Relaxed crystal structures

ScZrNi2SnSb (R3m), relaxed in r2SCAN:
{"group": "R3m", "cell": {"a": 4.308, "c": 21.173}, "sites": [["Sc", "3a", 0, 0, 0], ["Zr", "3a", 0, 0, 0.4978], ["Ni", "3a", 0, 0, 0.1258], ["Ni", "3a", 0, 0, 0.6217], ["Sb", "3a", 0, 0, 0.2498], ["Sn", "3a", 0, 0, 0.7476]]}

YZr2Bi (Cmcm), relaxed in r2SCAN:
{"group": "Cmcm", "cell": {"a": 4.386, "b": 21.75, "c": 4.395}, "sites": [["Y", "4c", 0, 0.1929, 0.25], ["Zr", "4c", 0, 0.5516, 0.25], ["Zr", "4c", 0, 0.9478, 0.25], ["Bi", "4c", 0, 0.3394, 0.25]]}
